Relaxed crystal structures

GaAlSb2 (Pmn21), relaxed in r2SCAN+rVV10:
{"group": "Pmn2_1", "cell": {"a": 4.34, "b": 8.678, "c": 6.121}, "sites": [["Ga", "2a", 0, 0.1233, 0], ["Al", "2a", 0, 0.6257, 0.001], ["Sb", "2a", 0, 0.8759, 0.7482], ["Sb", "2a", 0, 0.3735, 0.7521]]}

GaAl2Sb3 (Pmn21), relaxed in r2SCAN+rVV10:
{"group": "Pmn2_1", "cell": {"a": 4.342, "b": 13.028, "c": 6.141}, "sites": [["Ga", "2a", 0, 0.0822, 0], ["Al", "2a", 0, 0.416, 0.0014], ["Al", "2a", 0, 0.7513, 0.0011], ["Sb", "2a", 0, 0.9175, 0.7482], ["Sb", "2a", 0, 0.2486, 0.752], ["Sb", "2a", 0, 0.5836, 0.7522]]}

Ga4Al5Sb9 (I-4m2), relaxed in r2SCAN+rVV10:
{"group": "I-4m2", "cell": {"a": 13.016, "c": 6.134}, "sites": [["Ga", "8i", 0.3342, 0, -0.0003], ["Al", "2a", 0, 0, 0], ["Al", "8g", 0.3332, 0.3332, 0], ["Sb", "8i", 0.1674, 0, 0.2488], ["Sb", "8h", 0.166, 0.666, 0.25], ["Sb", "2d", 0, 0.5, 0.75]]}

Ga3Al4Sb7 (Imm2), relaxed in r2SCAN:
{"group": "Imm2", "cell": {"a": 4.359, "b": 30.475, "c": 6.154}, "sites": [["Ga", "2a", 0, 0, 0], ["Ga", "4d", 0, 0.4293, 0.0008], ["Al", "4d", 0, 0.1423, 0.0018], ["Al", "4d", 0, 0.286, 0.0021], ["Sb", "4d", 0, 0.0709, 0.7492], ["Sb", "4d", 0, 0.2142, 0.7523], ["Sb", "4d", 0, 0.3578, 0.7522], ["Sb", "2b", 0, 0.5, 0.7485]]}

GaAl2Sb3 (I-4m2), relaxed in r2SCAN:
{"group": "I-4m2", "cell": {"a": 4.359, "c": 18.486}, "sites": [["Ga", "2a", 0, 0, 0], ["Al", "4e", 0, 0, 0.3338], ["Sb", "4f", 0, 0.5, 0.0827], ["Sb", "2d", 0, 0.5, 0.75]]}

Ga2Al3Sb5 (Imm2), relaxed in r2SCAN+rVV10:
{"group": "Imm2", "cell": {"a": 4.344, "b": 21.692, "c": 6.131}, "sites": [["Ga", "4d", 0, 0.2005, 0], ["Al", "2a", 0, 0, 0.0008], ["Al", "4d", 0, 0.3993, 0.0008], ["Sb", "4d", 0, 0.1006, 0.7513], ["Sb", "4d", 0, 0.2994, 0.748], ["Sb", "2b", 0, 0.5, 0.7515]]}
